Relaxed surfaces of Co4Ga3Ge (P4/mmm)

Miller indices refer to the conventional cell with roughly a = 2.9 Å, c = 11.3 Å. A slab's termination, or an adsorbate's site, needn't be the most stable one. Unless it was free, the lattice is the bulk crystal's, which may come from another functional.

A (110) slab (16 Co, 12 Ga and 4 Ge atoms, net moment 2.5 μB), relaxed in RPBE:
32
Lattice="4.1178 0 0 0 11.7288 0 0 0 20.1967" pbc="T T F"
Ge 2.059 5.864 6.741
Ga 2.059 0 6.878
Ga 2.059 2.943 6.876
Ga 2.059 8.786 6.876
Co 0 1.486 7.091
Co 0 4.507 7.139
Co 0 7.222 7.139
Co 0 10.242 7.091
Ga 0 0 9.047
Co 2.059 1.474 9.123
Ga 0 2.925 9.053
Co 2.059 4.47 9.126
Ge 0 5.864 9.06
Co 2.059 7.259 9.126
Ga 0 8.803 9.053
Co 2.059 10.255 9.123
Ga 2.059 0 11.149
Co 0 1.474 11.073
Ga 2.059 2.925 11.144
Co 0 4.47 11.07
Ge 2.059 5.864 11.137
Co 0 7.259 11.07
Ga 2.059 8.803 11.144
Co 0 10.255 11.073
Co 2.059 1.486 13.106
Co 2.059 4.507 13.057
Co 2.059 7.222 13.057
Co 2.059 10.242 13.106
Ga 0 0 13.319
Ga 0 2.943 13.32
Ga 0 8.786 13.32
Ge 0 5.864 13.456

A (110) slab with H added as an adsorbate (32 Co, 24 Ga, 8 Ge and 1 H atoms, net moment 4.7 μB), relaxed in RPBE with the first 32 atoms held:
65
Lattice="8.2355 0 0 0 11.7288 0 0 0 20.1967" pbc="T T F"
Ge 2.059 5.864 5.491
Ge 6.177 5.864 5.491
Ga 2.059 0 5.628
Ga 6.177 0 5.628
Ga 2.059 2.943 5.626
Ga 6.177 2.943 5.626
Ga 2.059 8.786 5.626
Ga 6.177 8.786 5.626
Co 0 1.486 5.841
Co 4.118 1.486 5.841
Co 0 10.242 5.841
Co 4.118 10.242 5.841
Co 0 4.507 5.889
Co 4.118 4.507 5.889
Co 0 7.222 5.889
Co 4.118 7.222 5.889
Ga 0 0 7.797
Ga 4.118 0 7.797
Ga 0 2.925 7.803
Ga 4.118 2.925 7.803
Ge 0 5.864 7.81
Ge 4.118 5.864 7.81
Ga 0 8.803 7.803
Ga 4.118 8.803 7.803
Co 2.059 1.474 7.873
Co 6.177 1.474 7.873
Co 2.059 4.47 7.876
Co 6.177 4.47 7.876
Co 2.059 7.259 7.876
Co 6.177 7.259 7.876
Co 2.059 10.255 7.873
Co 6.177 10.255 7.873
Co 4.121 1.473 9.829
Co 8.234 1.475 9.83
Co 0.006 4.469 9.823
Co 4.112 4.469 9.824
Co 0.006 7.26 9.823
Co 4.112 7.259 9.824
Co 4.121 10.256 9.829
Co 8.234 10.253 9.83
Ga 2.058 0 9.862
Ga 6.18 0 9.889
Ga 2.06 2.907 9.917
Ga 6.177 2.936 9.885
Ge 2.058 5.864 9.893
Ge 6.177 5.864 9.89
Ga 2.06 8.822 9.917
Ga 6.177 8.793 9.885
Co 6.173 1.526 11.85
Co 2.06 4.493 11.815
Co 6.177 4.498 11.811
Co 2.06 7.236 11.815
Co 6.177 7.231 11.811
Co 6.173 10.202 11.85
Co 2.051 1.365 11.876
Co 2.051 10.364 11.876
Ga 4.201 0 12.027
Ga 8.152 0 12.029
Ga 0.021 2.925 12.081
Ga 4.094 2.924 12.086
Ga 0.021 8.803 12.081
Ga 4.094 8.804 12.086
Ge 4.123 5.864 12.193
Ge 8.231 5.864 12.196
H 2.164 0 12.893

A (110) slab with H added as an adsorbate (32 Co, 24 Ga, 8 Ge and 1 H atoms, net moment 4.4 μB), relaxed in RPBE with the first 32 atoms held:
65
Lattice="8.2355 0 0 0 11.7288 0 0 0 20.1967" pbc="T T F"
Ge 2.059 5.864 5.491
Ge 6.177 5.864 5.491
Ga 2.059 0 5.628
Ga 6.177 0 5.628
Ga 2.059 2.943 5.626
Ga 6.177 2.943 5.626
Ga 2.059 8.786 5.626
Ga 6.177 8.786 5.626
Co 0 1.486 5.841
Co 4.118 1.486 5.841
Co 0 10.242 5.841
Co 4.118 10.242 5.841
Co 0 4.507 5.889
Co 4.118 4.507 5.889
Co 0 7.222 5.889
Co 4.118 7.222 5.889
Ga 0 0 7.797
Ga 4.118 0 7.797
Ga 0 2.925 7.803
Ga 4.118 2.925 7.803
Ge 0 5.864 7.81
Ge 4.118 5.864 7.81
Ga 0 8.803 7.803
Ga 4.118 8.803 7.803
Co 2.059 1.474 7.873
Co 6.177 1.474 7.873
Co 2.059 4.47 7.876
Co 6.177 4.47 7.876
Co 2.059 7.259 7.876
Co 6.177 7.259 7.876
Co 2.059 10.255 7.873
Co 6.177 10.255 7.873
Co 0.015 1.476 9.828
Co 4.102 1.475 9.829
Co 0.001 4.473 9.822
Co 4.117 4.473 9.823
Co 4.119 7.257 9.821
Co 8.235 7.256 9.821
Co 0.002 10.253 9.825
Co 4.116 10.253 9.826
Ga 2.059 2.937 9.892
Ga 6.177 2.927 9.887
Ge 2.059 5.875 9.887
Ge 6.177 5.862 9.893
Ga 2.059 8.8 9.893
Ga 6.177 8.805 9.895
Ga 2.059 11.719 9.9
Ga 6.177 11.726 9.89
Co 6.178 1.483 11.835
Co 2.059 4.525 11.8
Co 6.179 4.49 11.817
Co 2.06 7.233 11.819
Co 6.179 7.227 11.807
Co 2.061 1.49 11.887
Co 2.06 10.227 11.853
Co 6.177 10.255 11.851
Ga 0.004 0.016 12.071
Ga 4.116 0.014 12.068
Ga 0.004 2.921 12.072
Ga 4.116 2.922 12.07
Ga 4.126 8.789 12.081
Ga 8.229 8.791 12.083
Ge 4.124 5.87 12.202
Ge 8.232 5.869 12.203
H 2.044 1.504 13.389

A (110) slab with CO added as an adsorbate (1 C, 32 Co, 24 Ga, 8 Ge and 1 O atoms, net moment 4.1 μB), relaxed in RPBE with the first 32 atoms held:
66
Lattice="8.2355 0 0 0 11.7288 0 0 0 20.1967" pbc="T T F"
Ge 2.059 5.864 5.491
Ge 6.177 5.864 5.491
Ga 2.059 0 5.628
Ga 6.177 0 5.628
Ga 2.059 2.943 5.626
Ga 6.177 2.943 5.626
Ga 2.059 8.786 5.626
Ga 6.177 8.786 5.626
Co 0 1.486 5.841
Co 4.118 1.486 5.841
Co 0 10.242 5.841
Co 4.118 10.242 5.841
Co 0 4.507 5.889
Co 4.118 4.507 5.889
Co 0 7.222 5.889
Co 4.118 7.222 5.889
Ga 0 0 7.797
Ga 4.118 0 7.797
Ga 0 2.925 7.803
Ga 4.118 2.925 7.803
Ge 0 5.864 7.81
Ge 4.118 5.864 7.81
Ga 0 8.803 7.803
Ga 4.118 8.803 7.803
Co 2.059 1.474 7.873
Co 6.177 1.474 7.873
Co 2.059 4.47 7.876
Co 6.177 4.47 7.876
Co 2.059 7.259 7.876
Co 6.177 7.259 7.876
Co 2.059 10.255 7.873
Co 6.177 10.255 7.873
Co 0.004 4.469 9.819
Co 4.114 4.469 9.819
Co 0.001 7.256 9.821
Co 4.117 7.256 9.821
Co 0.006 10.255 9.822
Co 4.112 10.255 9.822
Ga 2.059 0.001 9.913
Co 0.029 1.475 9.853
Co 4.089 1.475 9.853
Ga 2.059 2.924 9.91
Ga 6.177 2.931 9.874
Ge 2.059 5.875 9.882
Ge 6.177 5.866 9.887
Ga 2.059 8.798 9.891
Ga 6.177 8.801 9.886
Ga 6.177 11.72 9.879
Co 6.177 1.48 11.813
Co 2.059 4.523 11.794
Co 6.177 4.51 11.811
Co 2.059 7.226 11.818
Co 6.177 7.23 11.804
Co 2.059 10.23 11.846
Co 6.177 10.227 11.842
Co 2.059 1.496 12.048
Ga 4.159 2.952 12.027
Ga 8.194 2.952 12.027
Ga 4.156 11.712 12.029
Ga 8.198 11.712 12.029
Ga 4.12 8.782 12.084
Ga 8.233 8.782 12.084
Ge 4.12 5.878 12.21
Ge 8.233 5.878 12.21
C 2.058 1.486 13.801
O 2.057 1.481 14.965
